Relaxed structures from a DFT study of CH3N(CH)CH adsorbed on Ni(111)

They can include metastable forms and reference structures, such as a clean host or a free molecule. Learned potentials proposed many of the starting structures, and made any amorphous part.

A slab (C3H5NNi64, net moment 37.7 μB), relaxed in rev-vdW-DF2 with the first 32 atoms held:
73
Lattice="9.8909 0 0 -4.9455 8.5658 0 0 0 22.5" pbc="T T F"
Ni 0 0 6
Ni 2.473 0 6
Ni 4.946 0 6
Ni 7.418 0 6
Ni -1.236 2.141 6
Ni 1.236 2.141 6
Ni 3.709 2.141 6
Ni 6.182 2.141 6
Ni -2.473 4.283 6
Ni 0 4.283 6
Ni 2.473 4.283 6
Ni 4.946 4.283 6
Ni -3.709 6.424 6
Ni -1.236 6.424 6
Ni 1.236 6.424 6
Ni 3.709 6.424 6
Ni 0 1.428 8.019
Ni 2.473 1.428 8.019
Ni 4.946 1.428 8.019
Ni 7.418 1.428 8.019
Ni -1.236 3.569 8.019
Ni 1.236 3.569 8.019
Ni 3.709 3.569 8.019
Ni 6.182 3.569 8.019
Ni -2.473 5.71 8.019
Ni 0 5.71 8.019
Ni 2.473 5.71 8.019
Ni 4.946 5.71 8.019
Ni -3.709 7.852 8.019
Ni -1.236 7.852 8.019
Ni 1.236 7.852 8.019
Ni 3.709 7.852 8.019
Ni 1.24 0.702 10.025
Ni 3.713 0.72 10.042
Ni 6.181 0.707 10.025
Ni 8.66 0.705 10.028
Ni 4.943 2.849 10.032
Ni 0.004 2.852 10.026
Ni 2.476 2.854 10.035
Ni 7.42 2.855 10.027
Ni -1.24 4.998 10.025
Ni 1.241 4.991 10.035
Ni 3.716 4.994 10.034
Ni 6.175 4.99 10.043
Ni -2.47 7.135 10.03
Ni 0.01 7.131 10.041
Ni 2.471 7.129 10.031
Ni 4.941 7.124 10.043
Ni 2.484 -0.001 12.031
Ni 7.422 0.022 12.015
Ni 1.204 2.101 12.019
Ni 6.213 2.119 12.015
Ni 8.657 2.133 12.031
Ni 2.402 4.232 12.047
Ni -2.468 4.281 12.031
Ni -0.045 4.264 12.019
Ni -3.694 6.424 12.026
Ni -1.225 6.423 12.03
Ni -4.936 8.558 12.03
Ni 0.007 8.561 12.022
Ni 3.699 2.154 12.105
Ni 4.989 4.264 12.092
Ni 1.25 6.394 12.103
Ni 3.722 6.457 12.092
C 3.887 3.686 13.501
C 2.673 5.793 13.503
H 4.161 2.875 14.204
N 3.056 4.61 14.154
H 2.112 6.437 14.208
H 1.479 3.681 15.209
C 2.409 4.234 15.418
H 3.09 3.599 15.997
H 2.174 5.142 15.987

A slab (C3H5NNi64, net moment 37.9 μB), relaxed in rev-vdW-DF2 with the first 32 atoms held:
73
Lattice="9.8909 0 0 -4.9455 8.5658 0 0 0 22.5" pbc="T T F"
Ni 0 0 6
Ni 2.473 0 6
Ni 4.946 0 6
Ni 7.418 0 6
Ni -1.236 2.141 6
Ni 1.236 2.141 6
Ni 3.709 2.141 6
Ni 6.182 2.141 6
Ni -2.473 4.283 6
Ni 0 4.283 6
Ni 2.473 4.283 6
Ni 4.946 4.283 6
Ni -3.709 6.424 6
Ni -1.236 6.424 6
Ni 1.236 6.424 6
Ni 3.709 6.424 6
Ni 0 1.428 8.019
Ni 2.473 1.428 8.019
Ni 4.946 1.428 8.019
Ni 7.418 1.428 8.019
Ni -1.236 3.569 8.019
Ni 1.236 3.569 8.019
Ni 3.709 3.569 8.019
Ni 6.182 3.569 8.019
Ni -2.473 5.71 8.019
Ni 0 5.71 8.019
Ni 2.473 5.71 8.019
Ni 4.946 5.71 8.019
Ni -3.709 7.852 8.019
Ni -1.236 7.852 8.019
Ni 1.236 7.852 8.019
Ni 3.709 7.852 8.019
Ni 1.243 0.707 10.036
Ni 3.723 0.714 10.024
Ni 6.2 0.709 10.044
Ni 8.658 0.712 10.034
Ni 0.011 2.845 10.031
Ni 2.471 2.847 10.041
Ni 7.431 2.842 10.044
Ni 4.953 2.851 10.03
Ni -1.232 4.988 10.028
Ni 1.247 4.991 10.027
Ni 3.715 5.002 10.041
Ni 6.188 4.984 10.024
Ni -2.465 7.133 10.026
Ni 0.01 7.139 10.028
Ni 2.487 7.133 10.032
Ni 4.955 7.136 10.036
Ni 4.955 0 12.03
Ni 3.71 2.139 12.03
Ni 6.179 2.143 12.026
Ni -2.469 4.275 12.03
Ni 0.01 4.306 12.015
Ni 2.48 4.279 12.023
Ni 4.948 4.283 12.03
Ni -3.66 6.383 12.019
Ni -1.222 6.416 12.031
Ni 1.222 6.404 12.016
Ni -4.859 8.515 12.048
Ni -2.412 8.544 12.019
Ni 1.236 2.112 12.106
Ni -1.234 2.175 12.091
Ni 3.734 6.437 12.104
Ni 2.447 8.548 12.092
C -0.181 1.517 13.502
C 3.551 7.972 13.502
N 9.34 0.325 14.147
H 0.379 2.159 14.209
H 3.281 7.161 14.206
H -3.878 8.008 15.179
C -4.832 8.512 15.402
H 0.306 0.849 15.994
H 4.407 7.831 15.963

A slab (C3H5NNi64, net moment 37.8 μB), relaxed in rev-vdW-DF2 with the first 32 atoms held:
73
Lattice="9.8909 0 0 -4.9455 8.5658 0 0 0 22.5" pbc="T T F"
Ni 0 0 6
Ni 2.473 0 6
Ni 4.946 0 6
Ni 7.418 0 6
Ni -1.236 2.141 6
Ni 1.236 2.141 6
Ni 3.709 2.141 6
Ni 6.182 2.141 6
Ni -2.473 4.283 6
Ni 0 4.283 6
Ni 2.473 4.283 6
Ni 4.946 4.283 6
Ni -3.709 6.424 6
Ni -1.236 6.424 6
Ni 1.236 6.424 6
Ni 3.709 6.424 6
Ni 0 1.428 8.019
Ni 2.473 1.428 8.019
Ni 4.946 1.428 8.019
Ni 7.418 1.428 8.019
Ni -1.236 3.569 8.019
Ni 1.236 3.569 8.019
Ni 3.709 3.569 8.019
Ni 6.182 3.569 8.019
Ni -2.473 5.71 8.019
Ni 0 5.71 8.019
Ni 2.473 5.71 8.019
Ni 4.946 5.71 8.019
Ni -3.709 7.852 8.019
Ni -1.236 7.852 8.019
Ni 1.236 7.852 8.019
Ni 3.709 7.852 8.019
Ni 1.245 0.717 10.041
Ni 3.715 0.707 10.027
Ni 6.187 0.715 10.039
Ni 8.662 0.711 10.031
Ni 0.015 2.847 10.043
Ni 7.417 2.847 10.041
Ni 2.479 2.853 10.025
Ni 4.949 2.853 10.024
Ni -1.232 4.988 10.018
Ni 1.247 4.992 10.027
Ni 6.178 4.989 10.032
Ni -2.471 7.128 10.023
Ni 0.007 7.128 10.023
Ni 2.479 7.132 10.033
Ni 4.95 7.133 10.033
Ni 3.714 4.992 10.051
Ni 0.012 0.009 12.035
Ni 7.43 0.006 12.034
Ni -1.226 2.135 12.026
Ni 3.727 2.061 12.045
Ni -2.446 4.293 12.012
Ni -0.015 4.297 12.009
Ni -3.706 6.42 12.028
Ni -1.231 6.418 12.025
Ni 1.246 6.423 12.028
Ni 3.717 6.439 12.031
Ni -2.472 8.519 12.019
Ni 0.022 8.517 12.019
Ni 1.281 2.142 12.119
Ni 6.17 2.134 12.1
Ni 2.455 4.307 12.095
Ni 4.972 4.298 12.106
C 4.888 3.047 13.511
C 2.455 3.084 13.525
N 3.673 2.81 14.171
H 5.728 2.859 14.207
H 1.623 2.972 14.245
H 3.62 0.989 15.24
C 3.665 2.071 15.441
H 4.581 2.302 15.999
H 2.788 2.372 16.027

A slab (C3H5NNi64, net moment 37.7 μB), relaxed in rev-vdW-DF2 with the first 32 atoms held:
73
Lattice="9.8909 0 0 -4.9455 8.5658 0 0 0 22.5" pbc="T T F"
Ni 0 0 6
Ni 2.473 0 6
Ni 4.946 0 6
Ni 7.418 0 6
Ni -1.236 2.141 6
Ni 1.236 2.141 6
Ni 3.709 2.141 6
Ni 6.182 2.141 6
Ni -2.473 4.283 6
Ni 0 4.283 6
Ni 2.473 4.283 6
Ni 4.946 4.283 6
Ni -3.709 6.424 6
Ni -1.236 6.424 6
Ni 1.236 6.424 6
Ni 3.709 6.424 6
Ni 0 1.428 8.019
Ni 2.473 1.428 8.019
Ni 4.946 1.428 8.019
Ni 7.418 1.428 8.019
Ni -1.236 3.569 8.019
Ni 1.236 3.569 8.019
Ni 3.709 3.569 8.019
Ni 6.182 3.569 8.019
Ni -2.473 5.71 8.019
Ni 0 5.71 8.019
Ni 2.473 5.71 8.019
Ni 4.946 5.71 8.019
Ni -3.709 7.852 8.019
Ni -1.236 7.852 8.019
Ni 1.236 7.852 8.019
Ni 3.709 7.852 8.019
Ni 1.235 0.704 10.031
Ni 3.704 0.699 10.044
Ni 6.184 0.711 10.03
Ni 8.665 0.706 10.041
Ni -0.001 2.848 10.025
Ni 2.478 2.847 10.028
Ni 4.949 2.844 10.024
Ni 7.422 2.861 10.041
Ni -1.239 4.99 10.032
Ni 1.238 4.996 10.027
Ni 3.713 4.993 10.026
Ni 6.185 4.995 10.035
Ni -2.466 7.136 10.034
Ni -0.007 7.131 10.043
Ni 2.469 7.139 10.024
Ni 4.95 7.133 10.035
Ni 4.961 -0.001 12.026
Ni -1.229 2.136 12.022
Ni 3.719 2.133 12.03
Ni 6.193 2.141 12.031
Ni 1.24 2.163 12.015
Ni 4.913 4.242 12.018
Ni 0.031 4.26 12.015
Ni 2.475 4.274 12.031
Ni 1.241 6.422 12.031
Ni 3.664 6.405 12.019
Ni 6.111 6.373 12.046
Ni 2.484 8.564 12.03
Ni 2.486 0.031 12.094
Ni 7.409 4.295 12.105
Ni -1.193 6.405 12.093
Ni 4.959 8.535 12.102
C -2.294 5.823 13.5
C -3.509 7.931 13.503
H 0.873 0.007 14.207
H -2.018 5.014 14.203
N -3.128 6.745 14.153
H 5.175 5.82 15.193
C 6.107 6.365 15.411
H -3.109 5.721 15.988
H -4.015 7.27 15.985

A slab (C3H5NNi64, net moment 37.8 μB), relaxed in rev-vdW-DF2 with the first 32 atoms held:
73
Lattice="9.8909 0 0 -4.9455 8.5658 0 0 0 22.5" pbc="T T F"
Ni 0 0 6
Ni 2.473 0 6
Ni 4.946 0 6
Ni 7.418 0 6
Ni -1.236 2.141 6
Ni 1.236 2.141 6
Ni 3.709 2.141 6
Ni 6.182 2.141 6
Ni -2.473 4.283 6
Ni 0 4.283 6
Ni 2.473 4.283 6
Ni 4.946 4.283 6
Ni -3.709 6.424 6
Ni -1.236 6.424 6
Ni 1.236 6.424 6
Ni 3.709 6.424 6
Ni 0 1.428 8.019
Ni 2.473 1.428 8.019
Ni 4.946 1.428 8.019
Ni 7.418 1.428 8.019
Ni -1.236 3.569 8.019
Ni 1.236 3.569 8.019
Ni 3.709 3.569 8.019
Ni 6.182 3.569 8.019
Ni -2.473 5.71 8.019
Ni 0 5.71 8.019
Ni 2.473 5.71 8.019
Ni 4.946 5.71 8.019
Ni -3.709 7.852 8.019
Ni -1.236 7.852 8.019
Ni 1.236 7.852 8.019
Ni 3.709 7.852 8.019
Ni 1.239 0.709 10.03
Ni 3.723 0.709 10.033
Ni 6.198 0.708 10.044
Ni 8.65 0.706 10.047
Ni -0.005 2.844 10.032
Ni 2.477 2.85 10.021
Ni 4.962 2.843 10.047
Ni 7.418 2.847 10.033
Ni -1.229 4.991 10.026
Ni 1.239 4.996 10.028
Ni 3.71 4.991 10.023
Ni 6.186 4.99 10.029
Ni -2.463 7.137 10.029
Ni 0.011 7.141 10.031
Ni 4.949 7.133 10.027
Ni 2.482 7.149 10.055
Ni 1.242 2.137 12.02
Ni 3.682 2.147 12.018
Ni -2.462 4.31 12.018
Ni 0 4.266 12.024
Ni 2.472 4.271 12.026
Ni 4.937 4.298 12.025
Ni -3.692 6.422 12.03
Ni -1.231 6.415 12.023
Ni 1.241 6.381 12.019
Ni 3.741 6.379 12.028
Ni -4.902 8.538 12.022
Ni -2.456 8.56 12.027
Ni 4.943 0.004 12.083
Ni -1.231 2.143 12.087
Ni 6.141 2.216 12.099
Ni 2.533 8.463 12.229
C 6.083 0.176 13.551
C 7.924 1.25 13.55
N 6.535 1.515 13.898
H 8.56 1.097 14.439
H 0.96 8.111 14.44
C 6.168 2.146 15.163
H 5.074 2.238 15.205
H 6.62 3.146 15.201
H 6.529 1.534 16.008
